Relaxed structures: P43212 ZnP2(001) on F-43m InP(100)

5 cells of ZnP2(001) on 8 of InP(100), with [2-10] along [001]; the film is strained by +4.5% and +4.5% in the plane and −3.2% along its normal. The learned potential PET-MAD placed the film on the substrate, for up to three pairs of terminations. DFT then relaxed up to 6 Å on each side of the interface, with the rest of the substrate held and the rest of the film rigid, and the same atoms of each slab alone.

The interface (64 In, 144 P and 40 Zn atoms), relaxed in r2SCAN+rVV10:
248
Lattice="8.3241 8.3241 0 -8.3241 8.3241 0 0 0 53.76" pbc="T T F"
In -0.001 0.005 7.251
In -4.163 4.167 7.251
In 4.161 4.167 7.251
In -0.001 8.329 7.251
P 0.001 2.387 7.459
P 0.001 5.946 7.457
P -4.161 6.549 7.459
P 4.163 6.549 7.459
P -4.161 10.108 7.457
P 4.163 10.108 7.457
P 0.001 10.711 7.459
P 0.001 14.27 7.457
In -2.08 6.242 9.012
In 2.078 6.242 9.013
In -6.242 10.404 9.012
In -2.084 10.405 9.013
In 2.082 10.404 9.012
In 6.24 10.405 9.013
In -2.08 14.566 9.012
In 2.078 14.567 9.013
P -2.088 4.161 10.5
P 2.088 4.16 10.5
P -6.25 8.323 10.5
P -2.074 8.322 10.5
P 2.074 8.323 10.5
P 6.25 8.322 10.5
P -2.088 12.485 10.5
P 2.088 12.485 10.5
In 0 0 11.963
In -4.162 4.162 11.963
In 0 4.162 11.963
In 4.162 4.162 11.963
In -4.162 8.324 11.963
In 0 8.324 11.963
In 4.162 8.324 11.963
In 0 12.486 11.963
P 0 2.081 13.435
P -4.162 6.243 13.435
P 0 6.243 13.435
P 4.162 6.243 13.435
P -4.162 10.405 13.435
P 0 10.405 13.435
P 4.162 10.405 13.435
P 0 14.567 13.435
In -2.081 2.081 14.906
In 2.081 2.081 14.906
In -6.243 6.243 14.906
In -2.081 6.243 14.906
In 2.081 6.243 14.906
In 6.243 6.243 14.906
In -2.081 10.405 14.906
In 2.081 10.405 14.906
P -2.081 4.162 16.378
P 2.081 4.162 16.378
P -6.243 8.324 16.378
P -2.081 8.324 16.378
P 2.081 8.324 16.378
P 6.243 8.324 16.378
P -2.081 12.486 16.378
P 2.081 12.486 16.378
In 0 0 17.849
In -4.162 4.162 17.849
In 0 4.162 17.849
In 4.162 4.162 17.849
In -4.162 8.324 17.849
In 0 8.324 17.849
In 4.162 8.324 17.849
In 0 12.486 17.849
P 0 2.081 19.321
P -4.162 6.243 19.321
P 0 6.243 19.321
P 4.162 6.243 19.321
P -4.162 10.405 19.321
P 0 10.405 19.321
P 4.162 10.405 19.321
P 0 14.567 19.321
In -2.081 2.081 20.792
In 2.081 2.081 20.792
In -6.243 6.243 20.792
In -2.081 6.243 20.792
In 2.081 6.243 20.792
In 6.243 6.243 20.792
In -2.081 10.405 20.792
In 2.081 10.405 20.792
P -2.081 4.162 22.264
P 2.081 4.162 22.264
P -6.243 8.324 22.264
P -2.081 8.324 22.264
P 2.081 8.324 22.264
P 6.243 8.324 22.264
P -2.081 12.486 22.264
P 2.081 12.486 22.264
In 0 0 23.735
In -4.162 4.162 23.735
In 0 4.162 23.735
In 4.162 4.162 23.735
In -4.162 8.324 23.735
In 0 8.324 23.735
In 4.162 8.324 23.735
In 0 12.486 23.735
P -0.077 2.089 25.177
P -0.083 6.22 25.199
P -4.199 6.275 25.212
P -4.114 10.388 25.216
P 0.077 10.401 25.207
P 4.208 10.376 25.178
P -0.035 14.586 25.214
P 4.191 6.263 25.266
In 2.043 2.147 26.545
In 2.008 6.412 26.645
In -2.151 6.177 26.717
In 2.212 10.344 26.729
In 6.215 10.331 26.745
In -2.001 10.385 26.686
In 2.024 14.575 26.687
In -2.037 14.455 26.803
P 2.203 4.206 28.022
P -6.729 8.534 28.116
P 2.636 12.566 28.125
P -2.46 4.018 28.232
P 1.666 8.378 28.227
P -1.925 8.246 28.282
P -2.097 12.391 28.281
P 6.183 8.339 28.418
In 0.304 12.176 28.534
In -4.351 8.232 28.586
In -0.08 4.271 28.831
In 3.824 7.471 29.192
Zn 3.376 5.061 29.91
Zn -3.086 3.12 30.409
P 6.31 9.137 30.528
Zn -1.422 7.837 30.605
Zn -6.378 9.183 30.591
P -3.642 11.619 30.632
P 1.203 10.576 30.697
P -5.187 7.062 30.844
P -0.326 5.679 30.928
Zn 0.18 12.623 31.311
P 4.901 7.858 31.66
P 3.207 10.995 31.734
P -0.109 0.868 31.76
P 1.713 5.751 31.824
P -0.093 9.338 31.912
P -5.154 10.776 31.941
P -1.723 4.363 31.967
P -3.389 7.463 32.041
P -2.039 12.39 32.012
P 1.579 14.363 31.974
P 3.636 9.19 32.93
P 0.146 15.729 33.026
P 1.895 3.926 33.075
Zn 6.209 6.285 33.071
Zn 1.489 7.877 33.09
Zn -0.288 2.883 33.178
P -3.062 5.649 33.196
P -1.493 10.62 33.184
Zn 3.08 12.892 33.232
Zn -3.635 9.48 33.277
Zn 2.979 4.669 35.039
Zn -7.041 8.02 35.034
Zn 4.651 9.701 35.023
Zn -1.944 6.377 35.1
P 0.238 7.446 35.13
Zn -0.339 11.35 35.081
P -1.479 2.428 35.168
P 5.163 5.777 35.156
P -4.843 9.073 35.211
P 1.843 12.417 35.178
P -0.228 1.049 36.329
P 1.437 6.043 36.329
P -3.558 7.708 36.329
P 3.101 11.038 36.329
P -1.893 12.703 36.329
P -1.751 4.341 36.361
P 4.908 7.671 36.361
P -0.086 9.336 36.361
P -5.081 11.001 36.361
P 1.578 14.33 36.361
P 0.076 4.675 37.514
P -4.918 6.34 37.514
P 6.735 8.005 37.514
P 1.741 9.669 37.514
P -3.254 11.334 37.514
Zn 1.19 2.497 37.649
Zn -3.805 4.161 37.649
Zn 2.855 7.491 37.649
Zn -2.14 9.156 37.649
Zn -0.475 14.15 37.649
Zn -0.594 5.757 39.49
Zn -5.588 7.422 39.49
Zn 6.065 9.086 39.49
Zn 1.071 10.751 39.49
Zn -3.924 12.416 39.49
P 3.323 6.276 39.616
P -1.672 7.941 39.616
P -6.666 9.606 39.616
P 4.988 11.271 39.616
P -0.007 12.936 39.616
P -0.25 1.027 40.803
P -1.954 4.212 40.769
P 1.415 6.022 40.803
P 4.705 7.541 40.769
P -3.579 7.686 40.803
P -0.29 9.206 40.769
P -5.284 10.871 40.769
P 3.08 11.016 40.803
P -1.914 12.681 40.803
P 1.375 14.201 40.769
P -0.583 2.855 41.958
P 6.076 6.185 41.958
P 1.081 7.849 41.958
P -3.913 9.514 41.958
P 2.746 12.844 41.958
Zn 1.596 3.966 42.092
Zn -3.398 5.63 42.092
Zn 3.261 8.96 42.092
Zn -1.733 10.625 42.092
Zn -0.068 15.619 42.092
Zn -1.685 2.195 43.926
Zn 4.974 5.524 43.926
Zn -0.02 7.189 43.926
Zn -5.015 8.854 43.926
Zn 1.645 12.183 43.926
P 2.804 4.457 44.041
P -2.19 6.122 44.041
P -7.185 7.787 44.041
P 4.469 9.452 44.041
P -0.525 11.117 44.041
P -0.097 0.862 45.194
P 1.567 5.856 45.194
P -3.427 7.521 45.194
P 3.232 10.851 45.194
P -1.762 12.516 45.194
P -1.994 4.206 45.257
P 4.665 7.535 45.257
P -0.33 9.2 45.257
P -5.324 10.865 45.257
P 1.335 14.195 45.257
Zn 0.199 4.128 46.107
Zn -4.795 5.792 46.107
Zn 6.859 7.457 46.107
Zn 1.864 9.122 46.107
Zn -3.13 10.787 46.107
P 1.278 2.087 46.533
P -3.717 3.752 46.533
P 2.942 7.081 46.533
P -2.052 8.746 46.533
P -0.387 13.74 46.533

The strained slab of P43212 ZnP2(001) alone (80 P and 40 Zn atoms), relaxed in r2SCAN+rVV10:
120
Lattice="8.3241 8.3241 0 -8.3241 8.3241 0 0 0 30.24" pbc="T T F"
P -1.818 4.328 7.128
P 3.176 5.993 7.127
P -3.483 9.322 7.127
P 1.512 10.987 7.127
P -0.153 15.981 7.127
Zn 0.276 3.333 7.579
Zn -6.383 6.662 7.579
Zn -1.389 8.328 7.579
Zn 3.606 9.992 7.578
Zn -3.054 13.322 7.579
P -2.904 2.925 8.413
P 2.09 4.59 8.412
P -4.569 7.92 8.413
P 0.425 9.585 8.412
P -1.239 14.579 8.413
P 0.222 1.122 8.479
P -1.443 6.117 8.479
P 3.551 7.781 8.479
P -3.108 11.111 8.479
P 1.886 12.775 8.479
P -3.262 6.519 9.632
P 1.733 8.184 9.632
P 6.727 9.849 9.633
P -4.927 11.514 9.633
P 0.068 13.178 9.633
Zn 0.631 6.004 9.748
Zn 5.625 7.668 9.748
Zn -6.028 9.333 9.748
Zn -1.034 10.998 9.748
Zn 3.96 12.663 9.748
Zn -0.907 2.616 11.606
Zn 4.087 4.281 11.606
Zn -2.572 7.61 11.606
Zn 2.422 9.275 11.606
Zn 0.757 14.27 11.606
P 0.169 4.803 11.726
P 5.164 6.468 11.727
P -6.49 8.133 11.727
P -1.496 9.797 11.727
P 3.499 11.462 11.727
P 0.447 1.064 12.883
P 2.074 4.536 12.915
P -1.218 6.059 12.883
P 3.776 7.723 12.883
P -4.585 7.865 12.915
P 0.41 9.53 12.915
P -2.883 11.053 12.883
P 5.404 11.195 12.915
P 2.112 12.718 12.883
P -1.255 14.525 12.915
P -2.586 4.698 14.068
P 2.408 6.363 14.068
P 7.402 8.028 14.068
P -4.251 9.693 14.068
P 0.743 11.358 14.068
Zn 1.894 2.482 14.203
Zn -4.765 5.812 14.203
Zn 0.229 7.477 14.203
Zn 5.224 9.142 14.203
Zn -1.435 12.471 14.203
Zn -1.505 4.028 16.044
Zn 3.49 5.693 16.044
Zn -3.169 9.023 16.044
Zn 1.825 10.687 16.044
Zn 0.16 15.682 16.044
P 0.68 2.951 16.169
P -5.979 6.28 16.169
P -0.985 7.945 16.169
P 4.009 9.61 16.169
P -2.65 12.94 16.169
P 1.945 4.333 17.322
P -4.715 7.662 17.322
P 0.28 9.327 17.322
P 5.274 10.992 17.322
P -1.385 14.322 17.322
P 0.425 1.043 17.357
P -1.24 6.037 17.357
P 3.755 7.702 17.357
P -2.905 11.032 17.357
P 2.09 12.697 17.357
P 0.588 5.704 18.511
P 5.583 7.368 18.511
P -6.071 9.033 18.511
P -1.077 10.698 18.511
P 3.918 12.363 18.511
Zn -3.296 6.218 18.645
Zn 1.699 7.883 18.645
Zn 6.693 9.548 18.645
Zn -4.961 11.213 18.645
Zn 0.034 12.878 18.645
Zn -0.073 4.602 20.48
Zn 4.922 6.267 20.48
Zn -6.732 7.932 20.48
Zn -1.737 9.596 20.48
Zn 3.257 11.261 20.48
P -1.139 2.432 20.594
P 3.855 4.097 20.594
P -2.804 7.426 20.594
P 2.19 9.091 20.594
P 0.526 14.086 20.594
P 0.26 1.195 21.748
P -1.405 6.19 21.748
P 3.589 7.854 21.748
P -3.07 11.184 21.748
P 1.925 12.849 21.748
P 1.939 4.293 21.81
P -4.721 7.622 21.81
P 0.274 9.287 21.81
P 5.268 10.952 21.81
P -1.391 14.281 21.81
Zn -3.134 4.822 22.66
Zn 1.861 6.486 22.66
Zn 6.855 8.151 22.66
Zn -4.799 9.816 22.66
Zn 0.196 11.481 22.66
P 1.484 2.57 23.086
P -5.175 5.9 23.086
P -0.18 7.564 23.086
P 4.814 9.229 23.086
P -1.845 12.559 23.086

The interface (64 In, 144 P and 40 Zn atoms), relaxed in r2SCAN+rVV10:
248
Lattice="8.3241 8.3241 0 -8.3241 8.3241 0 0 0 56" pbc="T T F"
P 0.004 6.188 7.547
P -4.158 10.35 7.547
P 4.166 10.35 7.547
P 0.004 14.512 7.547
In -1.606 6.25 9.37
In 1.602 6.253 9.38
In -5.768 10.411 9.37
In -2.56 10.415 9.38
In 2.556 10.412 9.37
In 5.764 10.415 9.38
In -1.606 14.574 9.37
In 1.603 14.577 9.38
P -2.086 4.17 10.781
P 2.081 4.167 10.778
P -6.248 8.332 10.781
P -2.081 8.329 10.778
P 2.076 8.332 10.781
P 6.243 8.329 10.778
P -2.086 12.494 10.781
P 2.081 12.491 10.778
In -0.003 0.025 12.276
In -0.002 4.137 12.272
In -4.165 4.187 12.276
In 4.159 4.187 12.276
In -4.164 8.3 12.272
In -0.003 8.349 12.276
In 4.16 8.3 12.272
In -0.002 12.461 12.272
P 0 2.081 13.741
P -4.162 6.243 13.741
P 0 6.243 13.741
P 4.162 6.243 13.741
P -4.162 10.405 13.741
P 0 10.405 13.741
P 4.162 10.405 13.741
P 0 14.567 13.741
In -2.081 2.081 15.212
In 2.081 2.081 15.212
In -6.243 6.243 15.212
In -2.081 6.243 15.212
In 2.081 6.243 15.212
In 6.243 6.243 15.212
In -2.081 10.405 15.212
In 2.081 10.405 15.212
P -2.081 4.162 16.684
P 2.081 4.162 16.684
P -6.243 8.324 16.684
P -2.081 8.324 16.684
P 2.081 8.324 16.684
P 6.243 8.324 16.684
P -2.081 12.486 16.684
P 2.081 12.486 16.684
In 0 0 18.155
In -4.162 4.162 18.155
In 0 4.162 18.155
In 4.162 4.162 18.155
In -4.162 8.324 18.155
In 0 8.324 18.155
In 4.162 8.324 18.155
In 0 12.486 18.155
P 0 2.081 19.627
P -4.162 6.243 19.627
P 0 6.243 19.627
P 4.162 6.243 19.627
P -4.162 10.405 19.627
P 0 10.405 19.627
P 4.162 10.405 19.627
P 0 14.567 19.627
In -2.081 2.081 21.098
In 2.081 2.081 21.098
In -6.243 6.243 21.098
In -2.081 6.243 21.098
In 2.081 6.243 21.098
In 6.243 6.243 21.098
In -2.081 10.405 21.098
In 2.081 10.405 21.098
P -2.081 4.162 22.57
P 2.081 4.162 22.57
P -6.243 8.324 22.57
P -2.081 8.324 22.57
P 2.081 8.324 22.57
P 6.243 8.324 22.57
P -2.081 12.486 22.57
P 2.081 12.486 22.57
In 0 0 24.041
In -4.162 4.162 24.041
In 0 4.162 24.041
In 4.162 4.162 24.041
In -4.162 8.324 24.041
In 0 8.324 24.041
In 4.162 8.324 24.041
In 0 12.486 24.041
P 0 2.081 25.513
P -4.162 6.243 25.513
P 0 6.243 25.513
P 4.162 6.243 25.513
P -4.162 10.405 25.513
P 0 10.405 25.513
P 4.162 10.405 25.513
P 0 14.567 25.513
In -6.223 6.277 26.94
In -2.066 6.339 27.018
In 6.235 6.288 27.001
In 2.066 6.427 26.98
In 2.064 10.293 27.003
In 6.245 10.305 26.976
In -6.239 10.354 27
In -2.077 10.408 26.991
P 1.91 4.261 28.282
P 1.992 12.467 28.305
P -2.103 4.118 28.386
P -6.199 8.273 28.486
P -2.02 12.503 28.45
P 6.261 8.313 28.576
P -2.095 8.399 28.56
P 2.056 8.355 28.67
In 4.035 4.459 29.501
In -4.261 4.418 29.646
In -0.097 3.624 29.801
In 0.112 13.228 29.881
In -4.168 8.147 30.095
In 0.035 16.433 30.123
In 4.231 8.523 30.179
In -0.079 8.599 30.226
P 1.303 1.922 30.86
P 4.585 5.956 31.372
P -0.265 11.248 31.41
P -4.185 6.021 31.46
Zn 3.814 9.828 32.431
Zn -2.119 12.758 32.438
P 2.725 6.194 32.526
Zn -1.124 8.098 32.649
P -3.341 9.117 32.626
P -1.601 4.183 32.653
Zn -6.08 6.442 32.738
P 1.492 10.91 32.749
Zn 0.498 3.015 32.788
P 0.084 15.829 32.806
P 5.389 11.146 33.734
P 2.062 4.527 33.812
P 3.476 7.849 33.834
P -3.077 11.046 33.769
P -1.388 6.059 33.87
P -1.222 14.433 33.858
P -4.564 7.904 33.972
P 0.358 9.463 33.976
P 1.846 12.74 33.975
P 0.193 1.028 34.066
P -3.212 6.434 35.041
P -4.857 11.553 34.964
Zn 5.538 7.525 35.076
P 1.734 8.16 35.122
P 6.614 9.725 35.053
Zn 4.005 12.567 35.111
P 0.044 13.09 35.145
Zn 0.64 5.946 35.175
Zn -5.936 9.382 35.242
Zn -1.098 10.919 35.193
Zn -0.934 2.54 37.003
Zn 4.101 4.236 37.013
Zn -2.571 7.531 37.022
P 0.166 4.742 37.148
P 5.159 6.416 37.14
Zn 2.444 9.255 37.061
P 3.514 11.425 37.141
Zn 0.771 14.238 37.056
P -6.476 8.101 37.154
P -1.512 9.727 37.166
P 0.449 1.011 38.308
P 2.077 4.483 38.34
P -1.215 6.005 38.308
P 3.779 7.67 38.308
P -4.582 7.812 38.34
P 0.412 9.477 38.34
P -2.88 11 38.308
P 5.407 11.142 38.34
P 2.114 12.665 38.308
P -1.253 14.472 38.34
P -2.584 4.645 39.493
P 2.411 6.31 39.493
P 7.405 7.975 39.493
P -4.249 9.64 39.493
P 0.746 11.304 39.493
Zn 1.897 2.429 39.628
Zn -4.762 5.759 39.628
Zn 0.232 7.424 39.628
Zn 5.226 9.088 39.628
Zn -1.433 12.418 39.628
Zn -1.502 3.975 41.469
Zn 3.492 5.64 41.469
Zn -3.167 8.97 41.469
Zn 1.828 10.634 41.469
Zn 0.163 15.629 41.469
P 0.682 2.897 41.595
P -5.977 6.227 41.595
P -0.983 7.892 41.595
P 4.012 9.557 41.595
P -2.647 12.886 41.595
P 1.947 4.279 42.748
P -4.712 7.609 42.748
P 0.283 9.274 42.748
P 5.277 10.939 42.748
P -1.382 14.268 42.748
P 0.428 0.99 42.783
P -1.237 5.984 42.783
P 3.757 7.649 42.783
P -2.902 10.979 42.783
P 2.092 12.643 42.783
P 0.59 5.65 43.937
P 5.585 7.315 43.937
P -6.069 8.98 43.937
P -1.074 10.645 43.937
P 3.92 12.31 43.937
Zn -3.293 6.165 44.071
Zn 1.701 7.83 44.071
Zn 6.696 9.495 44.071
Zn -4.958 11.16 44.071
Zn 0.036 12.825 44.071
Zn -0.07 4.549 45.906
Zn 4.925 6.214 45.906
Zn -6.729 7.878 45.906
Zn -1.735 9.543 45.906
Zn 3.26 11.208 45.906
P -1.137 2.379 46.02
P 3.858 4.044 46.02
P -2.801 7.373 46.02
P 2.193 9.038 46.02
P 0.528 14.033 46.02
P 0.262 1.142 47.173
P 1.941 4.239 47.236
P -1.402 6.136 47.173
P -4.718 7.569 47.236
P 3.592 7.801 47.173
P 0.276 9.234 47.236
P 5.271 10.899 47.236
P -3.067 11.131 47.173
P 1.927 12.796 47.173
P -1.388 14.228 47.236
Zn -3.131 4.768 48.086
Zn 1.863 6.433 48.086
Zn 6.858 8.098 48.086
Zn -4.796 9.763 48.086
Zn 0.198 11.428 48.086
P 1.487 2.517 48.512
P -5.172 5.846 48.512
P -0.178 7.511 48.512
P 4.817 9.176 48.512
P -1.843 12.506 48.512
